Relaxed surfaces of RhIrP (P4/nmm)

Miller indices refer to the conventional cell with roughly a = 3.9 Å, c = 5.5 Å. A slab's termination, or an adsorbate's site, needn't be the most stable one. Unless it was free, the lattice is the bulk crystal's, which may come from another functional.

A (101) slab (6 Ir, 6 P and 6 Rh atoms), relaxed in RPBE:
18
Lattice="3.9553 0 0 0 6.8511 0 0 0 22.4139" pbc="T T F"
Rh 0 4.555 7.232
Ir 1.978 1.163 7.282
P 0 2.282 7.977
P 1.978 5.718 7.991
Rh 1.978 3.442 8.809
Ir 0 6.841 8.796
Rh 0 2.278 10.392
Ir 1.978 5.717 10.401
P 1.978 3.438 11.214
P 0 6.839 11.2
Rh 1.978 1.149 12.022
Ir 0 4.561 12.013
Ir 1.978 3.436 13.618
Rh 0 6.836 13.605
P 1.978 1.145 14.436
P 0 4.56 14.422
Ir 0 2.264 15.132
Rh 1.978 5.723 15.182

A (101) slab with H added as an adsorbate (1 H, 12 Ir, 12 P and 12 Rh atoms), relaxed in RPBE with the first 20 atoms held:
37
Lattice="-7.9105 0 0 -3.9553 -6.8511 0 0 0 22.4139" pbc="T T F"
Ir -9.888 -5.688 6.032
Ir -5.933 -5.688 6.032
Rh -7.911 -2.296 5.982
Rh -3.955 -2.296 5.982
P -7.911 -4.569 6.727
P -3.955 -4.569 6.727
P -5.933 -1.133 6.741
P -1.978 -1.133 6.741
Ir -7.911 -0.01 7.546
Ir -3.955 -0.01 7.546
Rh -5.933 -3.409 7.559
Rh -1.978 -3.409 7.559
Rh -7.911 -4.573 9.142
Rh -3.955 -4.573 9.142
Ir -5.933 -1.135 9.151
Ir -1.978 -1.135 9.151
P -7.911 -0.012 9.95
P -3.955 -0.012 9.95
P -5.933 -3.413 9.964
P -1.978 -3.413 9.964
Rh -9.897 -5.7 10.789
Rh -5.925 -5.7 10.789
Ir -7.911 -2.296 10.768
Ir -3.955 -2.294 10.762
Rh -3.955 -0.014 12.35
Ir -5.922 -3.404 12.388
Ir -1.989 -3.404 12.388
Rh -7.911 -0.039 12.367
P -9.872 -5.71 13.195
P -5.949 -5.709 13.195
P -7.911 -2.287 13.186
P -3.955 -2.262 13.17
Ir -7.911 -4.58 13.87
Ir -3.956 -4.626 13.887
Rh -5.921 -1.122 13.943
Rh -1.99 -1.122 13.943
H -3.966 -5.129 15.401

A (101) slab with H added as an adsorbate (1 H, 12 Ir, 12 P and 12 Rh atoms), relaxed in RPBE with the first 20 atoms held:
37
Lattice="-7.9105 0 0 -3.9553 -6.8511 0 0 0 22.4139" pbc="T T F"
Ir -9.888 -5.688 6.032
Ir -5.933 -5.688 6.032
Rh -7.911 -2.296 5.982
Rh -3.955 -2.296 5.982
P -7.911 -4.569 6.727
P -3.955 -4.569 6.727
P -5.933 -1.133 6.741
P -1.978 -1.133 6.741
Ir -7.911 -0.01 7.546
Ir -3.955 -0.01 7.546
Rh -5.933 -3.409 7.559
Rh -1.978 -3.409 7.559
Rh -7.911 -4.573 9.142
Rh -3.955 -4.573 9.142
Ir -5.933 -1.135 9.151
Ir -1.978 -1.135 9.151
P -7.911 -0.012 9.95
P -3.955 -0.012 9.95
P -5.933 -3.413 9.964
P -1.978 -3.413 9.964
Rh -9.901 -5.694 10.783
Rh -5.929 -5.714 10.791
Ir -7.913 -2.292 10.754
Ir -3.946 -2.29 10.777
Ir -9.865 -3.399 12.397
Ir -5.93 -3.419 12.364
Rh -7.911 -0.052 12.387
Rh -3.987 0 12.352
P -9.886 -5.711 13.205
P -5.926 -5.692 13.189
P -7.875 -2.312 13.167
P -3.963 -2.308 13.172
Ir -7.901 -4.588 13.898
Ir -3.943 -4.596 13.869
Rh -5.92 -1.149 13.953
Rh -2.084 -1.071 13.965
H -2.912 -0.615 15.239

A (101) slab with S added as an adsorbate (12 Ir, 12 P, 12 Rh and 1 S atoms), relaxed in RPBE with the first 20 atoms held:
37
Lattice="-7.9105 0 0 -3.9553 -6.8511 0 0 0 22.4139" pbc="T T F"
Ir -9.888 -5.688 6.032
Ir -5.933 -5.688 6.032
Rh -7.911 -2.296 5.982
Rh -3.955 -2.296 5.982
P -7.911 -4.569 6.727
P -3.955 -4.569 6.727
P -5.933 -1.133 6.741
P -1.978 -1.133 6.741
Ir -7.911 -0.01 7.546
Ir -3.955 -0.01 7.546
Rh -5.933 -3.409 7.559
Rh -1.978 -3.409 7.559
Rh -7.911 -4.573 9.142
Rh -3.955 -4.573 9.142
Ir -5.933 -1.135 9.151
Ir -1.978 -1.135 9.151
P -7.911 -0.012 9.95
P -3.955 -0.012 9.95
P -5.933 -3.413 9.964
P -1.978 -3.413 9.964
Rh -5.933 -5.704 10.735
Rh -9.888 -5.743 10.796
Ir -7.885 -2.272 10.788
Ir -3.981 -2.272 10.788
Ir -9.888 -3.428 12.266
Rh -7.821 -6.818 12.434
Rh -4.045 -6.818 12.434
Ir -5.933 -3.51 12.424
P -9.888 -5.768 13.161
P -5.933 -5.695 13.246
P -7.862 -2.265 13.153
P -4.003 -2.265 13.153
Rh -5.933 -1.138 13.907
Ir -8.058 -4.481 14.003
Ir -3.808 -4.481 14.003
Rh -1.978 -1.372 14.052
S -9.888 -3.528 15.309

A (101) slab with S added as an adsorbate (12 Ir, 12 P, 12 Rh and 1 S atoms), relaxed in RPBE with the first 20 atoms held:
37
Lattice="-7.9105 0 0 -3.9553 -6.8511 0 0 0 22.4139" pbc="T T F"
Ir -9.888 -5.688 6.032
Ir -5.933 -5.688 6.032
Rh -7.911 -2.296 5.982
Rh -3.955 -2.296 5.982
P -7.911 -4.569 6.727
P -3.955 -4.569 6.727
P -5.933 -1.133 6.741
P -1.978 -1.133 6.741
Ir -7.911 -0.01 7.546
Ir -3.955 -0.01 7.546
Rh -5.933 -3.409 7.559
Rh -1.978 -3.409 7.559
Rh -7.911 -4.573 9.142
Rh -3.955 -4.573 9.142
Ir -5.933 -1.135 9.151
Ir -1.978 -1.135 9.151
P -7.911 -0.012 9.95
P -3.955 -0.012 9.95
P -5.933 -3.413 9.964
P -1.978 -3.413 9.964
Rh -5.933 -5.698 10.704
Rh -9.888 -5.67 10.805
Ir -7.933 -2.307 10.794
Ir -3.933 -2.307 10.794
Rh -3.95 -0.01 12.349
Rh -0.005 -0.01 12.349
Ir -5.933 -3.426 12.371
Ir -1.978 -3.406 12.563
P -5.933 -5.731 12.975
P -9.888 -5.672 13.245
P -7.903 -2.299 13.219
P -3.963 -2.299 13.219
Rh -5.933 -1.111 13.89
Ir -7.805 -4.647 14.005
Ir -4.061 -4.647 14.005
Rh -1.978 -0.98 14.045
S -5.933 -5.586 15.347

A (101) slab with S added as an adsorbate (12 Ir, 12 P, 12 Rh and 1 S atoms), relaxed in RPBE with the first 20 atoms held:
37
Lattice="-7.9105 0 0 -3.9553 -6.8511 0 0 0 22.4139" pbc="T T F"
Ir -9.888 -5.688 6.032
Ir -5.933 -5.688 6.032
Rh -7.911 -2.296 5.982
Rh -3.955 -2.296 5.982
P -7.911 -4.569 6.727
P -3.955 -4.569 6.727
P -5.933 -1.133 6.741
P -1.978 -1.133 6.741
Ir -7.911 -0.01 7.546
Ir -3.955 -0.01 7.546
Rh -5.933 -3.409 7.559
Rh -1.978 -3.409 7.559
Rh -7.911 -4.573 9.142
Rh -3.955 -4.573 9.142
Ir -5.933 -1.135 9.151
Ir -1.978 -1.135 9.151
P -7.911 -0.012 9.95
P -3.955 -0.012 9.95
P -5.933 -3.413 9.964
P -1.978 -3.413 9.964
Ir -3.955 -2.289 10.736
Rh -9.852 -5.691 10.795
Rh -5.969 -5.691 10.795
Ir -7.911 -2.318 10.788
Rh 0 -0.001 12.254
Ir -5.859 -3.375 12.429
Ir -2.051 -3.375 12.429
Rh -3.955 -0.112 12.453
P -9.844 -5.68 13.164
P -5.978 -5.68 13.164
P -7.911 -2.349 13.154
P -3.955 -2.304 13.206
Ir -7.91 -4.582 13.865
Ir -3.955 -4.75 13.995
Rh -6.15 -1.039 14.042
Rh -1.761 -1.039 14.042
S -3.955 -6.753 15.329
